Relaxed surfaces of ZrSe2In2 (P-3m1)

Miller indices refer to the conventional cell with roughly a = 3.8 Å, c = 9.8 Å. A slab's termination, or an adsorbate's site, needn't be the most stable one. Unless it was free, the lattice is the bulk crystal's, which may come from another functional.

A (0001) slab (2 In, 2 Se and 1 Zr atoms), relaxed in r2SCAN+rVV10 with the first 2 atoms held:
5
Lattice="3.6331 0 0 -1.8165 3.1463 0 0 0 23.5367" pbc="T T F"
In 0 2.098 10.061
Se 1.817 1.049 12.677
In 1.817 1.049 7.534
Zr 0 0 14.379
Se 0 2.098 15.998
